Relaxed surfaces of SrNdGaO4 (I4mm)

Miller indices refer to the conventional cell with roughly a = 3.9 Å, c = 12.5 Å. A slab's termination, or an adsorbate's site, needn't be the most stable one. Unless it was free, the lattice is the bulk crystal's, which may come from another functional.

A (110) slab (4 Ga, 4 Nd, 16 O and 4 Sr atoms), relaxed in r2SCAN with the first 12 atoms held:
28
Lattice="5.4022 0 0 -2.7011 6.2302 0 0 0 26.3245" pbc="T T F"
Sr 2.701 0.004 11.812
Ga 0 1.716 11.812
Nd 2.701 3.536 11.812
O 0 3.844 11.812
O 2.701 5.907 11.812
O 1.351 1.884 13.162
O 4.052 1.884 13.162
Sr 0 0.004 14.513
Ga 2.701 1.716 14.513
Nd 0 3.536 14.513
O 2.701 3.844 14.513
O 0 5.907 14.513
O 0.995 2.015 7.998
Sr 2.698 6.224 9.031
Ga 2.512 1.781 9.084
O 0.043 6.03 9.078
O 2.902 3.789 9.243
Nd -0.021 3.611 9.259
O 4.133 1.809 10.31
O 1.424 1.908 10.605
O 4.125 1.908 15.719
O 1.432 1.809 16.015
Nd 2.68 3.611 17.065
O 0.201 3.789 17.081
Ga -0.189 1.781 17.241
O 2.745 6.03 17.246
Sr -0.003 6.224 17.294
O 3.696 2.015 18.327

A (110) slab (4 Ga, 4 Nd, 16 O and 4 Sr atoms), relaxed in r2SCAN with the first 14 atoms held:
28
Lattice="5.4022 0 0 -2.7011 6.2302 0 0 0 24.9739" pbc="T T F"
O 1.351 1.884 10.461
O 4.052 1.884 10.461
Sr 2.701 0.004 11.812
Ga 0 1.716 11.812
Nd 2.701 3.536 11.812
O 0 3.844 11.812
O 2.701 5.907 11.812
O 1.351 1.884 13.162
O 4.052 1.884 13.162
Sr 0 0.004 14.513
Ga 2.701 1.716 14.513
Nd 0 3.536 14.513
O 2.701 3.844 14.513
O 0 5.907 14.513
O 1.221 2.101 7.845
O 4.181 2.101 7.845
Sr 0 0.085 8.901
Ga 2.701 1.724 8.996
Nd 0 3.61 9.181
O 0 5.985 9.161
O 2.701 3.965 9.463
O 1.381 1.857 15.96
O 4.022 1.857 15.96
Nd 2.701 3.663 16.923
O 0 3.911 16.955
O 2.701 5.869 17.068
Sr 0 6.212 17.108
Ga 0 1.792 17.329

A (001) slab (3 Ga, 3 Nd, 12 O and 3 Sr atoms), relaxed in r2SCAN with the first 7 atoms held:
21
Lattice="3.82 0 0 0 3.82 0 0 0 32.1481" pbc="T T F"
O 1.91 1.91 13.99
Sr 0 0 14.318
Ga 1.91 1.91 16.03
O 1.91 0 16.198
O 0 1.91 16.198
Nd 0 0 17.849
O 1.91 1.91 18.158
O 0 0 7.78
Sr 1.91 1.91 7.966
Ga 0 0 9.7
O 1.91 0 9.963
O 0 1.91 9.963
Nd 1.91 1.91 11.563
O 0 0 11.978
O 0 0 20.315
Sr 1.91 1.91 20.517
Ga 0 0 22.293
O 1.91 0 22.511
O 0 1.91 22.511
Nd 1.91 1.91 24.083
O 0 0 24.491

A (101) slab (8 Ga, 8 Nd, 32 O and 8 Sr atoms), relaxed in r2SCAN with the first 24 atoms held:
56
Lattice="3.82 0 0 0 13.0327 0 0 0 30.1778" pbc="T T F"
O 1.91 1.996 12.036
O 0 8.512 12.036
Sr 1.91 4.281 12.736
Sr 0 10.798 12.736
O 0 6.078 13.287
O 1.91 12.595 13.287
Nd 0 1.141 13.771
Nd 1.91 7.657 13.771
O 0 3.408 14.466
O 1.91 9.924 14.466
Ga 0 5.358 15.064
O 1.91 5.519 15.113
Ga 1.91 11.875 15.064
O 0 12.035 15.113
O 1.91 0.876 15.688
O 0 7.393 15.688
Sr 1.91 3.162 16.389
Sr 0 9.678 16.389
O 0 4.959 16.94
O 1.91 11.475 16.94
Nd 0 0.021 17.424
Nd 1.91 6.538 17.424
O 0 2.288 18.119
O 1.91 8.805 18.119
O 1.91 7.693 7.583
Ga 0 8.032 7.893
O 0 9.619 8.789
O 1.91 3.143 8.967
Sr 1.91 5.389 9.163
Sr 0 11.94 9.261
O 1.91 0.413 9.496
O 0 7.025 9.475
Nd 0 2.343 9.979
Nd 1.91 8.831 10.21
O 0 4.605 10.881
O 1.91 10.964 10.926
Ga 1.91 0.093 11.381
Ga 0 6.477 11.405
O 0 0.114 11.486
O 1.91 6.694 11.46
Ga 0 4.119 18.721
Ga 1.91 10.749 18.691
O 1.91 4.378 18.763
O 0 10.832 18.759
O 0 6.344 19.268
O 1.91 12.689 19.339
Sr 0 8.575 19.99
Sr 1.91 1.942 20.381
O 0 4.082 20.766
Nd 1.91 5.483 20.821
O 1.91 10.386 20.762
Nd 0 11.917 20.954
O 0 0.94 21.433
O 1.91 7.64 21.58
Ga 1.91 9.312 22.311
O 0 9.79 22.609

A (100) slab (6 Ga, 6 Nd, 24 O and 6 Sr atoms), relaxed in r2SCAN:
42
Lattice="3.82 0 0 0 12.4603 0 0 0 25.0699" pbc="T T F"
O 1.91 2.068 7.545
O 1.91 8.049 7.661
Sr 0 0.003 7.846
Ga 0 7.798 7.794
O 0 5.854 7.91
Nd 0 3.609 7.98
O 0 10.138 8.115
Nd 1.91 9.751 9.463
O 1.91 12.229 9.477
Ga 1.91 1.761 9.605
O 0 1.886 9.636
O 1.91 3.839 9.626
Sr 1.91 6.249 9.695
O 0 8.013 9.684
O 1.91 1.84 11.535
Sr 0 0.006 11.579
Ga 0 7.95 11.587
O 1.91 8.097 11.577
Nd 0 3.536 11.705
O 0 5.887 11.652
O 0 10.066 11.705
O 1.91 3.836 13.364
Nd 1.91 9.766 13.365
O 1.91 12.117 13.418
Ga 1.91 1.72 13.483
O 0 1.867 13.493
Sr 1.91 6.236 13.49
O 0 8.07 13.535
Sr 0 0.019 15.375
O 1.91 1.783 15.386
O 1.91 8.116 15.434
O 0 10.069 15.444
Ga 0 7.991 15.465
Nd 0 3.521 15.607
O 0 5.999 15.593
O 1.91 3.908 16.955
Nd 1.91 9.839 17.09
Sr 1.91 6.233 17.224
O 1.91 12.084 17.16
Ga 1.91 1.568 17.276
O 0 1.819 17.409
O 0 8.299 17.525

A (001) slab (9 Ga, 9 Nd, 36 O and 9 Sr atoms), relaxed in r2SCAN with the first 21 atoms held:
63
Lattice="5.4022 0 0 2.7011 8.1033 0 0 0 32.1481" pbc="T T F"
O 2.701 0 13.99
O 5.402 2.701 13.99
O 2.701 5.402 13.99
Sr 0 0 14.318
Sr 2.701 2.701 14.318
Sr 5.402 5.402 14.318
Ga 2.701 0 16.03
Ga 5.402 2.701 16.03
Ga 2.701 5.402 16.03
O 1.351 1.351 16.198
O 4.052 1.351 16.198
O 1.351 4.052 16.198
O 4.052 4.052 16.198
O 4.052 6.753 16.198
O 6.753 6.753 16.198
Nd 0 0 17.849
Nd 2.701 2.701 17.849
Nd 5.402 5.402 17.849
O 2.701 0 18.158
O 5.402 2.701 18.158
O 2.701 5.402 18.158
O 5.369 0.002 7.781
O 2.724 2.699 7.779
O 5.414 5.403 7.777
Sr 2.701 0 7.965
Sr 5.403 2.701 7.965
Sr 2.702 5.402 7.964
Ga 5.392 0.001 9.7
Ga 2.709 2.701 9.699
Ga 5.406 5.403 9.697
O 1.347 1.354 9.931
O 4.043 6.746 9.934
O 4.048 1.348 10.002
O 4.065 4.042 9.967
O 1.364 4.062 9.952
O 6.745 6.759 9.99
Nd 5.433 2.705 11.562
Nd 2.716 5.401 11.562
Nd 5.36 8.101 11.563
O 2.646 2.708 11.978
O 5.376 5.4 11.977
O 2.78 8.1 11.978
O 5.401 0 20.249
O 2.651 2.781 20.349
O 5.456 5.321 20.354
Sr 5.395 2.723 20.525
Sr 2.71 5.382 20.525
Sr 5.403 8.099 20.519
Ga 0.001 0 22.178
Ga 2.675 2.725 22.329
Ga 5.431 5.377 22.345
O 4.048 1.335 22.386
O 4.055 6.765 22.38
O 1.331 1.362 22.488
O 6.776 6.743 22.492
O 4.052 4.048 22.603
O 1.355 4.05 22.812
Nd 2.695 0.003 24.074
Nd 5.265 2.492 24.131
Nd 2.837 5.609 24.126
O 2.716 8.102 24.471
O 2.961 2.364 24.592
O 5.153 5.724 24.57
